Relaxed surfaces of TiBeK2O4 (Pca21)

Miller indices refer to the conventional cell with roughly a = 10.8 Å, b = 5.4 Å, c = 15.2 Å. A slab's termination, or an adsorbate's site, needn't be the most stable one. Unless it was free, the lattice is the bulk crystal's, which may come from another functional.

A (100) slab (8 Be, 16 K, 32 O and 8 Ti atoms), relaxed in r2SCAN+rVV10 with the first 29 atoms held:
64
Lattice="5.3362 0 0 0 15.2779 0 0 0 27.0691" pbc="T T F"
O 0.271 9.874 11.327
O 1.655 0.303 11.844
O 4.469 7.444 11.843
Be 0.168 0.977 12.1
K 2.914 2.826 12.137
K 0.283 4.798 12.094
Ti 2.848 6.676 12.123
K 2.914 10.465 12.342
Be 0.168 8.616 12.379
K 0.283 12.437 12.385
Ti 2.848 14.315 12.356
O 1.655 7.942 12.635
O 4.469 15.083 12.636
O 0.271 2.235 13.152
O 2.97 5.34 13.341
O 4.927 9.198 13.826
O 2.273 13.602 13.917
K 0.019 6.674 14.736
O 1.655 11.083 14.747
K 2.708 0.938 14.818
Ti 0.042 2.876 14.835
O 4.186 11.923 14.76
Be 2.713 4.758 14.863
K 2.628 8.577 15.034
Ti 5.294 10.515 15.017
Be 2.623 12.397 14.988
O 3.681 3.444 15.105
O 1.15 4.284 15.092
K 5.317 14.313 15.115
K 2.71 2.192 7.621
K 2.765 9.419 7.774
O 0.03 1.888 7.919
O 0.238 9.253 8.411
Ti 0.028 2.801 9.428
O 4.204 4.27 9.472
K 0.022 6.851 9.492
O 3.583 11.025 9.496
O 1.094 12.007 9.498
Ti 0.005 10.505 9.649
O 1.706 3.493 9.716
K 0.089 14.564 9.677
Be 2.756 4.599 9.832
Be 2.56 12.063 9.944
O 2.342 5.918 10.521
O 4.92 1.65 10.727
O 3 13.004 11.087
O 3.022 5.996 15.899
O 0.441 1.588 16.097
O 2.36 13.136 16.429
O 5.073 9.83 16.707
O 3.826 0.307 17.336
Be 5.302 0.689 17.276
O 0.882 7.481 17.273
K 2.466 2.987 17.431
Be 5.027 8.437 17.37
Ti 2.506 6.641 17.502
K 2.666 10.816 17.671
Ti 2.565 14.294 17.793
O 3.725 7.939 18.006
O 1.012 15.248 18.115
O 2.409 5.352 18.709
K 5.117 5.839 19.159
O 2.889 13.296 19.216
K 0.058 13.607 19.815

A (100) slab (8 Be, 16 K, 32 O and 8 Ti atoms), relaxed in r2SCAN+rVV10 with the first 20 atoms held:
64
Lattice="5.3362 0 0 0 15.2779 0 0 0 28.5082" pbc="T T F"
O 2.273 5.963 12.577
O 4.927 1.559 12.668
O 2.97 12.979 13.152
O 0.271 9.874 13.341
O 1.655 0.303 13.859
O 4.469 7.444 13.857
Be 0.168 0.977 14.115
K 0.283 4.798 14.109
Ti 2.848 6.676 14.138
K 2.914 2.826 14.152
Be 0.168 8.616 14.393
K 2.914 10.465 14.356
K 0.283 12.437 14.4
Ti 2.848 14.315 14.371
O 1.655 7.942 14.649
O 4.469 15.083 14.651
O 0.271 2.235 15.167
O 2.97 5.34 15.356
O 4.927 9.198 15.84
O 2.273 13.602 15.931
K 5.159 13.593 7.186
O 2.387 13.05 7.688
O 3.82 0.231 8.463
Ti 2.558 14.253 8.979
Be 5.074 0.78 9.115
K 2.278 10.921 9.219
O 0.995 15.212 9.154
K 2.44 2.33 9.324
O 5.08 2.187 9.774
O 0.373 9.204 10.488
O 3.027 13.408 10.482
K 5.271 6.702 11.416
Ti 5.24 2.819 11.473
O 3.536 10.962 11.533
O 1.071 11.936 11.502
K 0.012 14.337 11.644
O 1.558 3.573 11.67
Ti 5.301 10.514 11.652
Be 2.66 12.346 11.674
O 4.109 4.248 11.763
K 2.536 8.648 11.808
Be 2.641 4.615 11.926
Be 2.641 12.253 16.582
K 2.536 1.009 16.7
O 4.109 11.887 16.746
Be 2.66 4.707 16.834
O 1.558 11.212 16.839
Ti 5.301 2.875 16.856
K 0.012 6.698 16.864
O 3.536 3.323 16.975
O 1.071 4.297 17.006
Ti 5.24 10.458 17.035
K 5.271 14.341 17.092
O 0.373 1.565 18.02
O 3.027 5.769 18.026
O 5.08 9.825 18.735
K 2.44 9.969 19.185
K 2.278 3.282 19.29
O 0.995 7.573 19.354
Be 5.074 8.419 19.393
Ti 2.558 6.614 19.53
O 3.82 7.87 20.045
O 2.387 5.411 20.82
K 5.159 5.954 21.323

A (010) slab (16 Be, 32 K, 64 O and 16 Ti atoms), relaxed in r2SCAN+rVV10 with the first 58 atoms held:
128
Lattice="10.7447 0 0 0 15.2779 0 0 0 27.0203" pbc="T T F"
O 3.083 0.195 11.381
O 2.29 7.834 11.381
O 4.272 6.08 11.839
O 1.1 13.719 11.839
K 8.204 2.841 11.965
O 7.146 5.404 11.977
K 7.913 10.48 11.965
O 8.971 13.043 11.977
Be 8.198 6.662 12.081
Be 7.919 14.3 12.081
K 5.562 0.964 12.23
Ti 5.463 4.763 12.206
K 10.555 8.603 12.23
Ti 10.654 12.401 12.206
K 0.189 0.964 12.268
Ti 0.091 4.763 12.291
K 5.183 8.603 12.268
Ti 5.282 12.401 12.291
Be 2.825 6.662 12.416
Be 2.547 14.3 12.416
K 2.832 2.841 12.532
O 1.773 5.404 12.52
K 2.541 10.48 12.532
O 3.599 13.043 12.52
O 9.645 6.08 12.658
O 6.472 13.719 12.658
O 8.455 0.195 13.116
O 7.662 7.834 13.116
O 10.578 3.355 13.399
O 5.539 10.994 13.399
O 5.193 4.195 13.904
O 3.081 7.336 13.904
O 0.179 11.834 13.904
O 2.291 14.975 13.904
O 4.363 1.676 14.521
O 1.009 9.315 14.521
O 6.957 2.299 14.614
O 9.16 9.938 14.614
Ti 8.175 0.963 14.736
K 8.161 4.813 14.671
Ti 7.942 8.602 14.736
K 7.956 12.452 14.671
Be 5.435 2.881 14.872
K 5.48 6.701 14.877
Be 10.682 10.52 14.872
K 10.637 14.34 14.877
Be 0.062 2.881 14.962
K 0.108 6.701 14.957
Be 5.31 10.52 14.962
K 5.264 14.34 14.957
Ti 2.803 0.963 15.097
Ti 2.57 8.602 15.097
O 1.584 2.299 15.219
K 2.788 4.813 15.163
O 3.788 9.938 15.219
K 2.584 12.452 15.163
O 9.736 1.676 15.312
O 6.381 9.315 15.312
K 10.675 7.602 7.654
K 5.442 15.241 7.654
K 0.164 0.201 7.864
O 7.943 7.613 7.926
K 5.209 7.84 7.864
O 8.174 15.252 7.926
O 2.775 7.272 8.528
O 2.597 14.911 8.528
O 4.486 1.675 9.185
O 0.886 9.314 9.185
Ti 8.138 0.952 9.395
O 7.017 2.438 9.39
Ti 7.979 8.59 9.395
O 9.1 10.077 9.39
K 8.181 5.087 9.457
K 7.936 12.726 9.457
Ti 2.913 0.899 9.721
Ti 2.459 8.538 9.721
O 9.8 1.675 9.776
O 1.618 2.24 9.831
Be 5.552 2.56 9.802
O 6.317 9.313 9.776
O 3.754 9.879 9.831
Be 10.565 10.199 9.802
K 2.702 4.965 9.882
K 2.67 12.604 9.882
Be 0.171 2.711 9.982
Be 5.201 10.35 9.982
O 10.587 4.109 10.577
O 5.53 11.748 10.577
O 8.492 7.452 10.687
O 7.625 15.091 10.687
O 5.155 3.381 11.051
O 0.217 11.02 11.051
O 10.614 4.208 15.944
O 5.503 11.847 15.944
O 8.497 7.332 15.95
O 7.62 14.971 15.95
O 5.143 3.44 16.372
O 0.23 11.079 16.372
O 3.032 0.209 16.765
O 2.34 7.848 16.765
Be 8.408 6.337 17.128
Be 7.709 13.976 17.128
O 7.185 5.434 17.247
O 8.931 13.073 17.247
O 4.321 6.15 17.369
Be 2.836 6.525 17.394
O 1.051 13.788 17.369
Be 2.536 14.164 17.394
K 0.269 1.208 17.523
K 5.104 8.847 17.523
K 5.545 1.155 17.559
Ti 5.522 4.717 17.573
K 10.572 8.794 17.559
Ti 10.595 12.356 17.573
Ti 0.122 4.77 17.654
Ti 5.25 12.409 17.654
O 1.822 5.453 17.767
O 3.55 13.092 17.767
O 9.634 6.116 18.021
O 6.483 13.755 18.021
O 0.012 3.462 18.831
O 5.361 11.101 18.831
O 5.502 3.9 19.134
O 10.615 11.539 19.134
K 2.833 3.692 19.312
K 2.54 11.331 19.312
K 8.191 4.256 19.472
K 7.926 11.895 19.472

A (012) slab (24 Be, 48 K, 96 O and 24 Ti atoms), relaxed in r2SCAN+rVV10 with the first 70 atoms held:
192
Lattice="10.7447 0 0 0 18.6363 0 0 0 28.5141" pbc="T T F"
K 8.161 8.67 11.985
K 7.956 17.988 11.985
K 0.189 3.836 12.185
K 5.562 3.857 12.155
K 5.183 13.154 12.185
K 10.555 13.175 12.155
O 8.455 2.719 12.44
K 2.788 8.389 12.388
O 7.662 12.037 12.44
K 2.584 17.707 12.388
O 5.206 6.465 12.596
O 0.166 15.783 12.596
O 10.565 7.443 12.663
O 5.552 16.761 12.663
O 2.291 1.86 12.801
O 3.081 11.178 12.801
K 8.204 5.547 13.012
K 7.913 14.866 13.012
K 10.637 0.782 13.235
K 5.48 10.1 13.235
K 5.264 0.736 13.3
K 0.108 10.054 13.3
K 2.832 5.223 13.477
K 2.541 14.541 13.477
Ti 8.175 2.42 14.208
Ti 7.942 11.739 14.208
Ti 5.463 6.984 14.31
Ti 10.654 16.303 14.31
O 4.363 3.128 14.44
Ti 0.091 6.936 14.38
O 1.009 12.446 14.44
Ti 5.282 16.254 14.38
O 7.663 0.7 14.462
Ti 2.803 2.214 14.504
O 10.578 5.148 14.482
O 7.146 7.642 14.49
O 8.454 10.018 14.462
Ti 2.57 11.532 14.504
O 5.539 14.466 14.482
O 8.971 16.96 14.49
O 4.272 8.274 14.764
O 1.1 17.592 14.764
O 6.957 3.586 14.874
O 1.773 7.331 14.935
O 9.16 12.904 14.874
O 3.599 16.649 14.935
O 9.736 2.675 15.089
O 6.381 11.993 15.089
Be 8.198 8.613 15.295
Be 7.919 17.931 15.295
O 3.083 0.656 15.393
O 1.584 3.239 15.369
Be 5.435 3.916 15.418
O 5.193 5.547 15.377
O 9.645 7.805 15.435
O 2.29 9.975 15.393
O 3.788 12.558 15.369
Be 10.682 13.234 15.418
O 0.179 14.865 15.377
O 6.472 17.124 15.435
Be 0.062 3.864 15.492
Be 5.31 13.182 15.492
Be 2.825 8.421 15.57
Be 2.547 17.739 15.57
K 8.161 5.614 16.36
K 7.956 14.932 16.36
K 5.562 0.801 16.529
K 10.555 10.12 16.529
K 0.189 0.78 16.56
K 5.183 10.098 16.56
O 8.337 6.048 8.12
K 0.16 6.597 8.126
K 5.879 7.126 8.072
O 7.78 15.367 8.12
K 5.212 15.915 8.126
K 10.238 16.444 8.072
O 0.272 0.332 8.228
O 5.101 9.65 8.228
O 5.149 1.161 8.273
K 2.557 2.175 8.251
O 0.223 10.479 8.273
K 2.815 11.493 8.251
K 8.48 9.184 8.432
K 7.637 18.502 8.432
O 2.116 4.847 8.465
O 3.257 14.165 8.465
K 10.216 3.489 8.773
K 5.601 3.688 8.814
K 5.901 12.807 8.773
K 10.516 13.006 8.814
K 2.882 8.232 9.245
K 2.491 17.55 9.245
Ti 8.22 5.573 9.844
Ti 7.897 14.891 9.844
Ti 10.672 0.695 9.945
Ti 5.445 10.013 9.945
Ti 5.141 0.693 9.992
O 7.816 3.792 10.048
O 4.431 6.064 9.95
Ti 0.231 10.012 9.992
O 8.301 13.11 10.048
O 0.941 15.382 9.95
Ti 2.801 5.197 10.079
O 10.652 8.22 10.086
Ti 2.571 14.515 10.079
O 5.465 17.538 10.086
O 8.962 1.306 10.158
O 7.155 10.624 10.158
O 1.036 2.042 10.447
O 4.337 11.361 10.447
O 3.47 0.978 10.628
O 9.844 5.759 10.637
O 6.973 6.63 10.621
O 1.902 10.296 10.628
O 6.273 15.077 10.637
O 9.144 15.949 10.621
O 6.42 1.633 10.921
Be 7.925 2.364 10.879
O 5.098 8.519 10.923
O 9.697 10.952 10.921
Be 8.192 11.683 10.879
O 0.275 17.838 10.923
O 3.104 3.649 10.982
O 1.677 6.324 10.994
Be 5.417 6.91 11.041
O 2.268 12.967 10.982
O 3.696 15.642 10.994
Be 10.7 16.229 11.041
Be 0.133 6.938 11.116
Be 5.239 16.256 11.116
Be 2.502 2.142 11.223
Be 2.87 11.46 11.223
K 2.76 5.36 16.606
K 2.612 14.678 16.606
O 7.629 9.006 16.824
O 8.488 18.324 16.824
O 5.276 3.389 17.008
O 0.096 12.707 17.008
O 10.453 4.333 17.083
O 5.664 13.651 17.083
O 3.039 8.084 17.164
O 2.334 17.402 17.164
K 8.171 2.511 17.32
K 7.946 11.829 17.32
K 5.437 7.036 17.861
K 10.68 16.354 17.861
K 0.102 7.014 18.026
K 5.27 16.332 18.026
K 2.806 2.34 18.149
K 2.567 11.658 18.149
Ti 7.938 8.709 18.573
Ti 8.179 18.028 18.573
Ti 5.446 3.908 18.725
O 8.323 6.946 18.723
Ti 10.671 13.226 18.725
O 7.794 16.264 18.723
O 4.33 0.144 18.807
Ti 10.725 3.977 18.834
O 1.042 9.462 18.807
Ti 5.392 13.295 18.834
O 7.124 4.602 18.891
Ti 2.624 8.543 18.855
O 8.993 13.92 18.891
Ti 2.749 17.861 18.855
O 4.169 5.128 19.048
O 1.203 14.446 19.048
O 6.904 0.585 19.08
O 10.34 2.208 19.073
O 9.213 9.903 19.08
O 5.777 11.526 19.073
O 1.668 4.496 19.174
O 3.704 13.814 19.174
Be 8.283 5.528 19.289
Be 7.834 14.847 19.289
O 1.471 0.385 19.367
Be 5.457 1.004 19.374
O 3.901 9.703 19.367
Be 10.66 10.322 19.374
Be 0.021 0.781 19.462
Be 2.757 5.531 19.51
O 6.438 9.033 19.486
Be 5.352 10.1 19.462
Be 2.615 14.85 19.51
O 9.679 18.352 19.486
O 2.412 6.994 19.734
O 2.961 16.312 19.734
O 5.268 2.464 19.791
O 9.536 4.873 19.845
O 0.105 11.782 19.791
O 6.581 14.191 19.845
K 8.047 2.557 20.676
K 8.07 11.875 20.676

A (101) slab (16 Be, 32 K, 64 O and 16 Ti atoms), relaxed in r2SCAN+rVV10 with the first 67 atoms held:
128
Lattice="5.3362 0 0 0 18.6778 0 0 0 33.1921" pbc="T T F"
K 2.914 16.295 12.007
K 2.422 7.074 12.174
K 0.019 11.817 12.229
Be 0.168 14.761 13.04
Be 2.713 0.765 13.126
Be 2.713 10.176 13.228
O 1.655 14.062 13.219
O 0.271 16.395 13.177
O 3.064 2.368 13.308
Be 5.169 5.583 13.268
O 1.15 9.657 13.313
O 0.867 4.316 13.504
O 1.15 0.509 13.585
O 3.681 8.963 13.786
O 3.681 5.178 13.866
O 0.409 6.891 14.117
O 2.97 11.528 14.138
O 3.681 18.508 14.079
Ti 2.488 3.849 14.175
O 4.469 14.111 14.153
Ti 0.042 17.888 14.185
Ti 0.042 8.653 14.333
Ti 2.848 13.322 14.366
K 5.053 2.295 15.232
K 2.708 16.293 15.286
K 2.708 7.078 15.462
K 0.283 11.802 15.47
O 2.366 3.456 15.94
O 0.409 17.496 15.916
O 0.271 9.097 16.079
O 2.273 13.636 16.052
K 5.317 5.351 16.314
K 2.422 0.707 16.401
K 2.914 10.164 16.569
K 5.317 14.907 16.623
Be 5.169 17.852 17.435
Be 2.623 3.856 17.52
O 5.065 0.808 17.572
Be 2.623 13.266 17.622
O 3.681 17.153 17.614
O 2.273 5.458 17.703
Be 0.168 8.673 17.662
O 4.186 12.747 17.708
O 4.469 7.406 17.898
O 4.186 3.6 17.98
O 1.655 12.053 18.18
O 1.655 8.268 18.26
O 1.655 2.92 18.473
O 4.927 9.982 18.511
O 2.366 14.618 18.532
O 0.867 17.201 18.547
Ti 5.294 2.301 18.579
Ti 2.848 6.939 18.569
Ti 5.294 11.744 18.728
Ti 2.488 16.412 18.76
K 0.283 5.386 19.626
K 2.628 0.705 19.68
K 2.628 10.168 19.857
K 5.053 14.892 19.864
O 4.927 1.908 20.311
O 2.97 6.547 20.335
O 3.064 16.727 20.447
O 5.065 12.187 20.473
K 0.019 8.441 20.708
K 2.914 3.798 20.796
K 2.422 13.255 20.963
K 0.019 17.998 21.018
K 2.934 4.178 7.833
K 2.601 13.386 8.181
O 5.271 13.21 8.759
O 4.262 6.627 8.875
O 3.704 11.082 8.876
O 2.424 18 8.935
Be 5.079 11.724 9.092
Be 2.685 16.49 9.094
O 4.085 15.923 9.159
Be 0.287 2.462 9.263
Be 2.836 7.08 9.268
O 4.636 1.32 9.401
O 1.806 2.277 9.36
O 5.04 3.892 9.4
O 1.831 5.909 9.494
O 1.568 15.567 9.579
Ti 2.914 0.83 9.741
Ti 0.063 5.629 9.842
O 2.485 8.44 9.804
O 0.862 10.945 9.79
Ti 5.302 14.73 9.78
Ti 2.535 10.281 9.988
K 0.25 17.76 10.574
K 5.129 8.756 10.879
K 2.855 3.992 11.135
O 2.868 0.465 11.497
O 4.964 14.459 11.495
O 5.066 5.889 11.597
O 3.097 10.477 11.656
K 0.079 2.186 12.045
Be 0.193 2.216 21.842
Be 2.716 6.917 21.916
O 1.667 1.492 22.026
O 0.333 3.849 22.035
Be 5.303 11.739 22.026
Be 2.752 16.331 22.009
O 1.09 10.528 22.093
O 3.107 8.466 22.233
O 1.193 15.895 22.232
O 1.128 6.683 22.379
O 3.74 15.097 22.423
O 3.979 11.177 22.836
O 0.566 13.039 22.818
O 3.635 5.896 22.858
O 4.49 1.574 22.954
Ti 0.04 5.366 23.004
Ti 2.575 10.045 23.013
O 3.046 17.641 23.036
Ti 0.052 14.747 23.091
Ti 2.866 0.772 23.211
K 5.177 8.691 23.819
K 2.619 3.727 23.911
K 0.322 17.763 24.16
O 0.439 5.042 24.725
O 2.136 9.674 24.72
K 2.759 15.502 24.841
O 2.328 1.212 24.86
K 2.384 7.007 24.862
O 0.073 15.123 24.85
K 0.231 11.862 24.958
K 0.021 2.389 25.244
